Computed properties of Ba2SrSiCl2 (Immm)

Ba2SrSiCl2 was modelled from Sr3SiCl2 (Immm; itself a constructed crystal) by replacing 66.7% of the Sr by Pb in an ordered pattern, then replacing Pb by Ba.

How was it computed?
Structure relaxed by r2SCAN+rVV10 in our DFT code. Also run on that structure: HLE17 (VASP). Relaxed separately: rVV10 (our DFT code) and LDA (VASP).

Computing times, on virtual CPUs of a shared AMD EPYC server
Method | k-points | One run
r2SCAN+rVV10 (our DFT code) | 8×8×8 | 89 s on 1 CPU
rVV10 (our DFT code) | 8×8×8 | 56 s on 1 CPU
LDA (VASP) | 8×8×8 | not given
r2SCAN (our DFT code) | 8×8×8 | 60 s on 1 CPU
HLE17 (VASP) | 8×8×8 | not given
One run is the wall time to compute the 6-atom cell from scratch, at fixed geometry with those k-points, plus any analysis of its bands, orbitals and charges, which differs between methods.

HLE17 is the meta-GGA TPSS with its exchange raised by a quarter and its correlation halved, for band gaps. The density of states is a broadened average over interpolated bands, and can be 20% or more from the value at the Fermi level itself.

Where are the atoms?
The crystal is orthorhombic, Immm (No. 71), with a = 4.779 Å, b = 6.331 Å, c = 13.342 Å. Its sites are Si 2d (0, 1/2, 0); Cl 4j (1/2, 0, 0.1558); Sr 2a (0, 0, 0); Ba 4i (0, 0, 0.3391).

What is known of its stability?
At 0 K, r2SCAN+rVV10 finds no imaginary vibration at the zone centre.

What does the calculation predict?
Property | Method and value
Band gap (eV) | r2SCAN+rVV10 gives 0.00, rVV10 gives 0.00, HLE17 gives 0.32, LDA gives 0.00
Formation energy (eV/atom) | r2SCAN+rVV10 gives −1.710, rVV10 gives −1.567, LDA gives −1.575
Volume per atom (Å³) | r2SCAN+rVV10 gives 33.64, rVV10 gives 33.93, LDA gives 30.82
Bulk modulus (GPa) | rVV10 gives 25
Density of states at E_F (states/eV per atom) | r2SCAN+rVV10 gives 0.16, rVV10 gives 0.28, LDA gives 0.33
Shear modulus (GPa) | rVV10 gives 13
Debye temperature from elasticity (K) | rVV10 gives 194
Highest phonon at Γ (cm⁻¹) | r2SCAN+rVV10 gives 223, rVV10 gives 216

It has no band gap in r2SCAN+rVV10, and the states at the Fermi level are mainly Si p and Ba d.